Relaxed structures from a DFT study of Si2 adsorbed on Ni/Si-terminated NiSi(111)

They can include metastable forms and reference structures, such as a clean host or a free molecule. Learned potentials proposed many of the starting structures, and made any amorphous part.

A slab (Ni42Si50), relaxed in rev-vdW-DF2 with the first 51 atoms held:
92
Lattice="12.2077 0 0 -3.6401 9.4845 0 0 0 22.5" pbc="T T F"
Si 10.925 0.632 6
Si 5.643 3.794 6
Si 0.36 6.955 6
Ni 10.224 2.833 6.214
Ni 4.942 5.995 6.214
Ni -0.341 9.156 6.214
Si 5.426 0.475 6.349
Si 0.144 3.637 6.349
Si 7.069 6.798 6.349
Si 1.746 1.488 6.425
Si 8.671 4.65 6.425
Si 3.389 7.811 6.425
Ni 3.874 2.291 6.56
Ni -1.409 5.453 6.56
Ni 5.516 8.614 6.56
Si 8.455 1.331 6.774
Si 3.172 4.492 6.774
Si -2.11 7.654 6.774
Ni 6.365 2.25 7.511
Ni 1.083 5.412 7.511
Ni 8.008 8.573 7.511
Ni -0.119 1.743 7.78
Ni 6.806 4.905 7.78
Ni 1.523 8.066 7.78
Si 9.998 2.662 8.517
Si 4.716 5.824 8.517
Si -0.567 8.985 8.517
Ni 2.372 1.702 8.731
Ni 9.297 4.863 8.731
Ni 4.015 8.025 8.731
Si 6.102 0.357 8.942
Si 4.499 2.505 8.866
Si 0.82 3.518 8.942
Si -0.783 5.667 8.866
Si 7.745 6.68 8.942
Si 6.142 8.828 8.866
Ni 8.229 1.16 9.077
Ni 2.947 4.321 9.077
Ni -2.336 7.483 9.077
Si 0.603 0.2 9.291
Si 7.528 3.361 9.291
Si 2.246 6.522 9.291
Ni 10.721 1.119 10.028
Ni 5.438 4.28 10.028
Ni 0.156 7.441 10.028
Ni 4.236 0.612 10.297
Ni -1.046 3.773 10.297
Ni 5.879 6.934 10.297
Si 2.147 1.531 11.033
Si 9.072 4.692 11.033
Si 3.789 7.854 11.033
Ni 6.734 0.562 11.174
Ni 1.454 3.733 11.218
Ni 8.367 6.875 11.232
Si 8.859 1.336 11.424
Si 3.586 4.528 11.425
Si -1.71 7.67 11.411
Si 5.161 2.374 11.479
Si -0.099 5.533 11.481
Si 6.807 8.681 11.517
Ni 0.362 0.008 11.582
Ni 7.296 3.167 11.566
Ni 2.034 6.355 11.616
Si -0.307 2.233 11.779
Si 6.609 5.383 11.778
Si 1.317 8.56 11.803
Ni 9.762 3.137 12.548
Ni -0.807 9.465 12.526
Ni 4.497 6.319 12.568
Ni 3.281 2.614 12.839
Ni -1.975 5.767 12.85
Ni 4.921 8.938 12.897
Si 6.468 0.472 13.464
Si 1.253 3.425 13.602
Si 8.213 6.577 13.621
Ni 0.41 5.679 13.735
Ni 5.682 2.566 13.75
Ni 7.36 8.847 13.774
Si 0.952 0.038 13.943
Si 7.846 3.221 13.93
Ni -0.478 1.858 13.966
Si 4.214 4.383 14.045
Ni 6.416 5.012 13.981
Si 2.552 6.137 14.044
Si -1.054 7.574 14.037
Ni 1.156 8.209 14.017
Si 9.517 1.314 14.073
Si 4.096 0.933 14.291
Si -1.094 4.052 14.257
Si 5.901 7.172 14.308
Si 3.539 8.148 14.813
Si 5.589 9.033 15.803

A slab (Ni42Si50), relaxed in rev-vdW-DF2 with the first 51 atoms held:
92
Lattice="12.2077 0 0 -3.6401 9.4845 0 0 0 22.5" pbc="T T F"
Si 10.925 0.632 6
Si 5.643 3.794 6
Si 0.36 6.955 6
Ni 10.224 2.833 6.214
Ni 4.942 5.995 6.214
Ni -0.341 9.156 6.214
Si 5.426 0.475 6.349
Si 0.144 3.637 6.349
Si 7.069 6.798 6.349
Si 1.746 1.488 6.425
Si 8.671 4.65 6.425
Si 3.389 7.811 6.425
Ni 3.874 2.291 6.56
Ni -1.409 5.453 6.56
Ni 5.516 8.614 6.56
Si 8.455 1.331 6.774
Si 3.172 4.492 6.774
Si -2.11 7.654 6.774
Ni 6.365 2.25 7.511
Ni 1.083 5.412 7.511
Ni 8.008 8.573 7.511
Ni -0.119 1.743 7.78
Ni 6.806 4.905 7.78
Ni 1.523 8.066 7.78
Si 9.998 2.662 8.517
Si 4.716 5.824 8.517
Si -0.567 8.985 8.517
Ni 2.372 1.702 8.731
Ni 9.297 4.863 8.731
Ni 4.015 8.025 8.731
Si 6.102 0.357 8.942
Si 4.499 2.505 8.866
Si 0.82 3.518 8.942
Si -0.783 5.667 8.866
Si 7.745 6.68 8.942
Si 6.142 8.828 8.866
Ni 8.229 1.16 9.077
Ni 2.947 4.321 9.077
Ni -2.336 7.483 9.077
Si 0.603 0.2 9.291
Si 7.528 3.361 9.291
Si 2.246 6.522 9.291
Ni 10.721 1.119 10.028
Ni 5.438 4.28 10.028
Ni 0.156 7.441 10.028
Ni 4.236 0.612 10.297
Ni -1.046 3.773 10.297
Ni 5.879 6.934 10.297
Si 2.147 1.531 11.033
Si 9.072 4.692 11.033
Si 3.789 7.854 11.033
Ni 6.733 0.568 11.182
Ni 1.452 3.729 11.215
Ni 8.359 6.877 11.258
Si 8.859 1.359 11.421
Si 3.585 4.493 11.433
Si -1.708 7.67 11.418
Si 5.187 2.364 11.53
Si -0.106 5.525 11.49
Si 6.817 8.701 11.453
Ni 0.378 0.012 11.579
Ni 7.304 3.179 11.592
Ni 2.031 6.344 11.603
Si -0.302 2.236 11.785
Si 6.592 5.388 11.797
Si 1.295 8.539 11.793
Ni 4.476 6.293 12.548
Ni -0.794 9.47 12.526
Ni 9.774 3.145 12.569
Ni 4.926 8.905 12.79
Ni 3.32 2.584 12.89
Ni -1.979 5.778 12.864
Si 6.483 0.384 13.437
Si 1.266 3.425 13.603
Si 8.181 6.594 13.646
Ni 0.414 5.676 13.741
Ni 7.379 8.828 13.682
Si 0.956 0.036 13.935
Ni 5.81 2.531 13.877
Si 7.949 3.563 13.901
Si 9.554 1.207 14.028
Ni -0.475 1.857 13.973
Si 4.206 4.378 14.045
Ni 6.344 5.131 14.006
Si 2.559 6.179 14.022
Si -1.031 7.585 14.039
Ni 1.203 8.2 14.023
Si 4.108 0.906 14.312
Si -1.105 4.05 14.292
Si 5.788 7.329 14.317
Si 3.616 8.191 14.944
Si 7.545 1.543 15.39

A slab (Ni42Si50), relaxed in rev-vdW-DF2 with the first 51 atoms held:
92
Lattice="12.2077 0 0 -3.6401 9.4845 0 0 0 22.5" pbc="T T F"
Si 10.925 0.632 6
Si 5.643 3.794 6
Si 0.36 6.955 6
Ni 10.224 2.833 6.214
Ni 4.942 5.995 6.214
Ni -0.341 9.156 6.214
Si 5.426 0.475 6.349
Si 0.144 3.637 6.349
Si 7.069 6.798 6.349
Si 1.746 1.488 6.425
Si 8.671 4.65 6.425
Si 3.389 7.811 6.425
Ni 3.874 2.291 6.56
Ni -1.409 5.453 6.56
Ni 5.516 8.614 6.56
Si 8.455 1.331 6.774
Si 3.172 4.492 6.774
Si -2.11 7.654 6.774
Ni 6.365 2.25 7.511
Ni 1.083 5.412 7.511
Ni 8.008 8.573 7.511
Ni -0.119 1.743 7.78
Ni 6.806 4.905 7.78
Ni 1.523 8.066 7.78
Si 9.998 2.662 8.517
Si 4.716 5.824 8.517
Si -0.567 8.985 8.517
Ni 2.372 1.702 8.731
Ni 9.297 4.863 8.731
Ni 4.015 8.025 8.731
Si 6.102 0.357 8.942
Si 4.499 2.505 8.866
Si 0.82 3.518 8.942
Si -0.783 5.667 8.866
Si 7.745 6.68 8.942
Si 6.142 8.828 8.866
Ni 8.229 1.16 9.077
Ni 2.947 4.321 9.077
Ni -2.336 7.483 9.077
Si 0.603 0.2 9.291
Si 7.528 3.361 9.291
Si 2.246 6.522 9.291
Ni 10.721 1.119 10.028
Ni 5.438 4.28 10.028
Ni 0.156 7.441 10.028
Ni 4.236 0.612 10.297
Ni -1.046 3.773 10.297
Ni 5.879 6.934 10.297
Si 2.147 1.531 11.033
Si 9.072 4.692 11.033
Si 3.789 7.854 11.033
Ni 6.731 0.557 11.222
Ni 1.427 3.713 11.245
Ni 8.367 6.902 11.255
Si 8.857 1.351 11.412
Si 3.571 4.487 11.406
Si -1.68 7.687 11.381
Si 5.168 2.365 11.482
Si -0.103 5.536 11.466
Si 6.798 8.706 11.494
Ni 7.304 3.179 11.587
Ni 2.018 6.33 11.584
Ni -3.268 9.477 11.6
Si -0.32 2.22 11.815
Si 6.624 5.4 11.842
Si 1.333 8.555 11.787
Ni 2.851 0.002 12.548
Ni 9.788 3.122 12.523
Ni 4.459 6.278 12.514
Ni -1.992 5.716 12.777
Ni 3.283 2.62 12.853
Ni 4.932 8.963 12.869
Si 6.522 0.279 13.615
Si 1.251 3.479 13.634
Si 8.741 7.224 13.591
Ni 5.672 2.508 13.726
Ni 0.416 5.69 13.713
Ni 7.355 8.937 13.843
Si 0.986 0.319 13.912
Si 2.565 6.346 13.942
Si 9.475 1.281 14.048
Ni -0.561 1.99 14.045
Si 7.807 3.032 13.974
Si 5.816 7.21 14.049
Si -1.022 7.598 13.997
Ni 1.163 8.195 13.98
Si 4.193 4.393 14.074
Ni 6.4 4.978 14.069
Si 4.155 0.911 14.288
Si -1.183 4.178 14.382
Si 8.787 5.053 14.783
Si 7.455 6.892 15.74

A slab (Ni42Si50), relaxed in rev-vdW-DF2 with the first 51 atoms held:
92
Lattice="12.2077 0 0 -3.6401 9.4845 0 0 0 22.5" pbc="T T F"
Si 10.925 0.632 6
Si 5.643 3.794 6
Si 0.36 6.955 6
Ni 10.224 2.833 6.214
Ni 4.942 5.995 6.214
Ni -0.341 9.156 6.214
Si 5.426 0.475 6.349
Si 0.144 3.637 6.349
Si 7.069 6.798 6.349
Si 1.746 1.488 6.425
Si 8.671 4.65 6.425
Si 3.389 7.811 6.425
Ni 3.874 2.291 6.56
Ni -1.409 5.453 6.56
Ni 5.516 8.614 6.56
Si 8.455 1.331 6.774
Si 3.172 4.492 6.774
Si -2.11 7.654 6.774
Ni 6.365 2.25 7.511
Ni 1.083 5.412 7.511
Ni 8.008 8.573 7.511
Ni -0.119 1.743 7.78
Ni 6.806 4.905 7.78
Ni 1.523 8.066 7.78
Si 9.998 2.662 8.517
Si 4.716 5.824 8.517
Si -0.567 8.985 8.517
Ni 2.372 1.702 8.731
Ni 9.297 4.863 8.731
Ni 4.015 8.025 8.731
Si 6.102 0.357 8.942
Si 4.499 2.505 8.866
Si 0.82 3.518 8.942
Si -0.783 5.667 8.866
Si 7.745 6.68 8.942
Si 6.142 8.828 8.866
Ni 8.229 1.16 9.077
Ni 2.947 4.321 9.077
Ni -2.336 7.483 9.077
Si 0.603 0.2 9.291
Si 7.528 3.361 9.291
Si 2.246 6.522 9.291
Ni 10.721 1.119 10.028
Ni 5.438 4.28 10.028
Ni 0.156 7.441 10.028
Ni 4.236 0.612 10.297
Ni -1.046 3.773 10.297
Ni 5.879 6.934 10.297
Si 2.147 1.531 11.033
Si 9.072 4.692 11.033
Si 3.789 7.854 11.033
Ni 6.737 0.564 11.227
Ni 8.374 6.893 11.166
Ni 1.427 3.72 11.251
Si 8.867 1.348 11.415
Si 3.568 4.499 11.412
Si -1.697 7.675 11.423
Si 5.179 2.366 11.48
Si -0.131 5.536 11.494
Si 6.809 8.699 11.503
Ni 0.372 0.004 11.599
Ni 7.317 3.176 11.594
Ni 2.013 6.334 11.591
Si -0.317 2.224 11.805
Si 6.589 5.383 11.797
Si 1.332 8.556 11.788
Ni 9.792 3.127 12.536
Ni 4.468 6.288 12.529
Ni -0.778 9.479 12.528
Ni 3.303 2.618 12.857
Ni -2.019 5.773 12.878
Ni 4.941 8.951 12.87
Si 8.138 6.722 13.399
Si 6.546 0.287 13.615
Si 1.264 3.444 13.645
Ni 5.714 2.523 13.726
Ni 0.428 5.671 13.718
Ni 7.382 8.832 13.85
Si 0.972 0.101 13.95
Si 9.51 1.245 14.032
Ni -0.509 1.901 14.017
Si 7.856 3.073 14
Ni 6.447 5.057 14.021
Si 2.569 6.33 13.962
Si -1.034 7.616 14.044
Ni 1.174 8.184 13.977
Si 4.232 4.401 14.051
Si 4.184 0.897 14.254
Si -1.135 4.117 14.341
Si 5.632 7.255 14.261
Si 8.84 5.061 14.973
Si 7.5 7.165 15.766

A slab (Ni42Si50), relaxed in rev-vdW-DF2 with the first 51 atoms held:
92
Lattice="12.2077 0 0 -3.6401 9.4845 0 0 0 22.5" pbc="T T F"
Si 10.925 0.632 6
Si 5.643 3.794 6
Si 0.36 6.955 6
Ni 10.224 2.833 6.214
Ni 4.942 5.995 6.214
Ni -0.341 9.156 6.214
Si 5.426 0.475 6.349
Si 0.144 3.637 6.349
Si 7.069 6.798 6.349
Si 1.746 1.488 6.425
Si 8.671 4.65 6.425
Si 3.389 7.811 6.425
Ni 3.874 2.291 6.56
Ni -1.409 5.453 6.56
Ni 5.516 8.614 6.56
Si 8.455 1.331 6.774
Si 3.172 4.492 6.774
Si -2.11 7.654 6.774
Ni 6.365 2.25 7.511
Ni 1.083 5.412 7.511
Ni 8.008 8.573 7.511
Ni -0.119 1.743 7.78
Ni 6.806 4.905 7.78
Ni 1.523 8.066 7.78
Si 9.998 2.662 8.517
Si 4.716 5.824 8.517
Si -0.567 8.985 8.517
Ni 2.372 1.702 8.731
Ni 9.297 4.863 8.731
Ni 4.015 8.025 8.731
Si 6.102 0.357 8.942
Si 4.499 2.505 8.866
Si 0.82 3.518 8.942
Si -0.783 5.667 8.866
Si 7.745 6.68 8.942
Si 6.142 8.828 8.866
Ni 8.229 1.16 9.077
Ni 2.947 4.321 9.077
Ni -2.336 7.483 9.077
Si 0.603 0.2 9.291
Si 7.528 3.361 9.291
Si 2.246 6.522 9.291
Ni 10.721 1.119 10.028
Ni 5.438 4.28 10.028
Ni 0.156 7.441 10.028
Ni 4.236 0.612 10.297
Ni -1.046 3.773 10.297
Ni 5.879 6.934 10.297
Si 2.147 1.531 11.033
Si 9.072 4.692 11.033
Si 3.789 7.854 11.033
Ni 6.732 0.559 11.216
Ni 1.444 3.704 11.207
Ni 8.339 6.889 11.306
Si 8.867 1.339 11.407
Si 3.578 4.5 11.414
Si -1.714 7.666 11.412
Si 5.163 2.363 11.507
Si -0.093 5.53 11.453
Si 6.814 8.701 11.491
Ni 0.392 0.012 11.575
Ni 7.307 3.158 11.576
Ni 2.028 6.325 11.577
Si -0.335 2.226 11.812
Si 6.582 5.367 11.794
Si 1.341 8.552 11.79
Ni 4.476 6.307 12.536
Ni -0.776 9.469 12.545
Ni 9.752 3.132 12.568
Ni -1.982 5.751 12.768
Ni 3.26 2.628 12.866
Ni 4.932 8.94 12.874
Si 6.526 0.315 13.611
Si 1.248 3.534 13.591
Ni 5.684 2.533 13.742
Ni 0.429 5.732 13.694
Ni 7.466 8.794 13.733
Si 1.031 0.356 13.846
Si 8.212 6.417 13.762
Si 7.813 3.248 13.948
Si 2.569 6.391 13.946
Si 9.428 1.25 14.011
Si 4.162 4.426 14.045
Ni 6.364 5.026 13.999
Si -1.033 7.547 14.019
Ni 1.152 8.218 13.986
Ni -0.607 1.988 14.065
Si 5.832 7.24 14.195
Si 4.148 0.921 14.302
Si -1.137 4.192 14.265
Si -2.993 7.883 15.411
Si 11.836 0.539 15.861
